Relaxed structures from a DFT study of these cases:
- bis(diethylamino)silane adsorbed on a full inhibitor layer of butanethiol (bound by BuSH → C4H9S* + ½ H2; 5.9 per nm²) on bare Mo(110)
- the reaction SiH2(NEt2)2 → C8H21N2Si* + H* (by C-H scission; SiH2(NEt2)2 = bis(diethylamino)silane) at a full inhibitor layer of butanethiol (bound by BuSH → C4H9S* + ½ H2; 5.9 per nm²) on bare Mo(110)
- the reaction SiH2(NEt2)2 → SiH(NEt2)2* + H* (SiH2(NEt2)2 = bis(diethylamino)silane) at a full inhibitor layer of butanethiol (bound by BuSH → C4H9S* + ½ H2; 5.9 per nm²) on bare Mo(110)
- the reaction [C4H9S]* + SiH2(NEt2)2 → NEt2* + [C4H9S]SiH2(NEt2) (SiH2(NEt2)2 = bis(diethylamino)silane) at a full inhibitor layer of butanethiol (bound by BuSH → C4H9S* + ½ H2; 5.9 per nm²) on bare Mo(110)
- bis(diethylamino)silane adsorbed on a full inhibitor layer of butanethiol (bound by BuSH → C4H9S* + ½ H2; 5.9 per nm²), less one molecule per cell, on bare Mo(110)
- the reaction SiH2(NEt2)2 → C8H21N2Si* + H* (by C-H scission; SiH2(NEt2)2 = bis(diethylamino)silane) at a full inhibitor layer of butanethiol (bound by BuSH → C4H9S* + ½ H2; 5.9 per nm²), less one molecule per cell, on bare Mo(110)
- the reaction [C4H9S]* + SiH2(NEt2)2 → NEt2* + [C4H9S]SiH2(NEt2) (SiH2(NEt2)2 = bis(diethylamino)silane) at a full inhibitor layer of butanethiol (bound by BuSH → C4H9S* + ½ H2; 5.9 per nm²), less one molecule per cell, on bare Mo(110)
- the reaction SiH2(NEt2)2 → SiH(NEt2)2* + H* (SiH2(NEt2)2 = bis(diethylamino)silane) at a full inhibitor layer of butanethiol (bound by BuSH → C4H9S* + ½ H2; 5.9 per nm²), less one molecule per cell, on bare Mo(110)

They can include metastable forms and reference structures, such as a clean host or a free molecule. Learned potentials proposed many of the starting structures, and made any amorphous part.

A slab (C32H72Mo88S8), relaxed in r2SCAN+rVV10 with the first 44 atoms held:
200
Lattice="12.9631 0 0 -6.1003 11.8623 0 0 0 27.5" pbc="T T F"
Mo 6.482 0 6
Mo 9.15 0.539 6
Mo 11.819 1.078 6
Mo 1.525 1.618 6
Mo 4.194 2.157 6
Mo 6.863 2.696 6
Mo 9.532 3.235 6
Mo -0.762 3.774 6
Mo 1.906 4.314 6
Mo 4.575 4.853 6
Mo 7.244 5.392 6
Mo -3.05 5.931 6
Mo -0.381 6.47 6
Mo 2.288 7.01 6
Mo 4.957 7.549 6
Mo 7.625 8.088 6
Mo -2.669 8.627 6
Mo 0 9.166 6
Mo 2.669 9.706 6
Mo 5.338 10.245 6
Mo -4.957 10.784 6
Mo -2.288 11.323 6
Mo 0 0 8.223
Mo 2.669 0.539 8.223
Mo 5.338 1.078 8.223
Mo 8.007 1.618 8.223
Mo 10.676 2.157 8.223
Mo 0.381 2.696 8.223
Mo 3.05 3.235 8.223
Mo 5.719 3.774 8.223
Mo 8.388 4.314 8.223
Mo -1.906 4.853 8.223
Mo 0.763 5.392 8.223
Mo 3.431 5.931 8.223
Mo 6.1 6.47 8.223
Mo 8.769 7.01 8.223
Mo -1.525 7.549 8.223
Mo 1.144 8.088 8.223
Mo 3.813 8.627 8.223
Mo 6.482 9.166 8.223
Mo -3.813 9.706 8.223
Mo -1.144 10.245 8.223
Mo 1.525 10.784 8.223
Mo 4.194 11.323 8.223
Mo 1.544 1.609 10.445
Mo 4.189 2.167 10.45
Mo 6.838 2.719 10.442
Mo 1.876 4.339 10.427
Mo 9.901 5.948 10.439
Mo 2.303 6.998 10.428
Mo 7.611 8.095 10.446
Mo -2.649 8.616 10.435
Mo 2.649 9.707 10.444
Mo 5.35 10.222 10.435
Mo -2.306 11.332 10.433
Mo 0.398 11.841 10.428
Mo 9.149 0.543 10.454
Mo 11.81 1.086 10.454
Mo 9.554 3.238 10.496
Mo -0.777 3.758 10.463
Mo 4.553 4.852 10.459
Mo 7.238 5.372 10.453
Mo -0.393 6.463 10.496
Mo 4.968 7.544 10.462
Mo 0.012 9.173 10.46
Mo -4.95 10.789 10.461
Mo 5.334 1.041 12.551
Mo 7.969 1.591 12.561
Mo 0.392 2.71 12.58
Mo 3.038 3.272 12.615
Mo 8.363 4.325 12.643
Mo 0.823 5.425 12.599
Mo 3.404 5.889 12.617
Mo 6.1 6.447 12.606
Mo 8.76 7.007 12.585
Mo 1.167 8.06 12.631
Mo 3.824 8.593 12.592
Mo -3.809 9.703 12.581
Mo -1.138 10.247 12.581
Mo 4.226 11.273 12.569
Mo 6.855 11.847 12.585
Mo 2.659 0.541 12.73
Mo 5.745 3.761 12.734
Mo -1.927 4.875 12.739
Mo -1.52 7.548 12.661
Mo 6.491 9.16 12.676
Mo 1.553 10.795 12.741
Mo 10.618 2.096 12.764
S 4.074 2.018 14.349
S 9.217 0.585 14.365
S -1.002 3.385 14.386
S 5.213 7.924 14.44
S 0.252 9.446 14.386
S -4.694 11.004 14.419
S -2.823 6.452 14.506
S 7.221 3.679 14.704
H -2.326 8.452 15.736
H 7.59 5.846 15.764
H -1.037 7.245 15.904
H 6.072 9.601 15.938
C -2.117 7.4 15.953
H -2.922 11.333 15.956
C 7.096 4.922 16.075
C 5.321 8.822 16.078
C -4 11.462 16.083
H 1.88 0.662 16.202
C 9.259 0.955 16.186
H 9.022 2.021 16.233
C 4.224 2.337 16.172
H 4.545 3.38 16.236
C -0.926 3.864 16.173
H 1.211 3.934 16.183
H -1.086 4.942 16.168
H 6.033 5.132 16.223
H 4.342 9.302 16.16
C 0.518 9.699 16.212
H 11.4 1.082 16.32
H 2.306 8.513 16.291
H 0.979 10.685 16.301
H 6.193 1.546 16.397
H 4.925 0.362 16.647
H 8.425 0.402 16.627
H 3.216 2.259 16.583
H 11.192 3.385 16.67
H 0.859 7.642 16.718
H -0.481 9.742 16.658
C 5.203 1.402 16.847
H 0.548 2.432 16.807
C 0.405 3.52 16.802
C 1.361 8.61 16.837
C 10.568 0.626 16.871
H 4.645 11.409 16.85
H -4.404 9.581 17.044
H 8.813 4.226 17.156
H 6.63 7.54 17.196
C -4.525 10.653 17.246
C 7.728 4.295 17.308
C -2.684 6.961 17.289
H 4.94 7.082 17.282
H 9.218 7.227 17.346
C 5.616 7.945 17.276
H 7.375 3.261 17.399
H -2.638 5.87 17.374
H 7.365 10.836 17.362
C 0.494 4.076 18.221
H 0.308 5.156 18.183
C 10.546 1.122 18.318
H 10.356 2.201 18.326
H 2.654 4.247 18.294
H -0.845 7.43 18.286
C 1.618 8.881 18.318
C 5.255 1.635 18.354
H 2.302 9.734 18.413
H -2.716 10.884 18.377
H 3.039 7.253 18.521
C -1.916 7.582 18.454
H -2.07 8.667 18.457
H 6.15 9.587 18.541
C -3.792 11.026 18.533
H -0.259 1.195 18.554
H 5.505 2.684 18.554
C 7.435 5.02 18.614
H 7.825 6.04 18.566
C 5.468 8.736 18.575
H 4.459 9.16 18.618
H 2.172 0.235 18.723
H 7.268 0.898 18.669
H 6.35 5.118 18.735
H 9.695 0.668 18.84
H 4.257 1.477 18.778
H -0.312 3.65 18.831
H 0.684 9.194 18.8
C 1.84 3.808 18.878
H -0.083 11.533 18.857
C 6.257 0.721 19.044
H 2.031 2.734 18.953
C 2.174 7.665 19.045
C 11.826 0.813 19.082
H 1.423 6.873 19.101
H 5.854 11.598 19.197
H -4.206 9.155 19.544
H 9.112 4.2 19.715
C -4.247 10.227 19.747
C 8.027 4.297 19.815
H -2.046 5.927 19.839
C -2.295 6.99 19.804
C 5.739 7.927 19.835
H 7.615 3.288 19.904
H 1.886 4.226 19.886
H 5.089 7.05 19.892
H 6.771 7.574 19.865
H -3.366 7.081 19.999
H -5.276 10.47 20.02
H 6.271 0.874 20.126
H 11.817 1.256 20.08
H 2.482 7.904 20.065
H -1.763 7.486 20.619
H -3.618 10.427 20.616
H 7.826 4.827 20.749
H 5.568 8.527 20.732
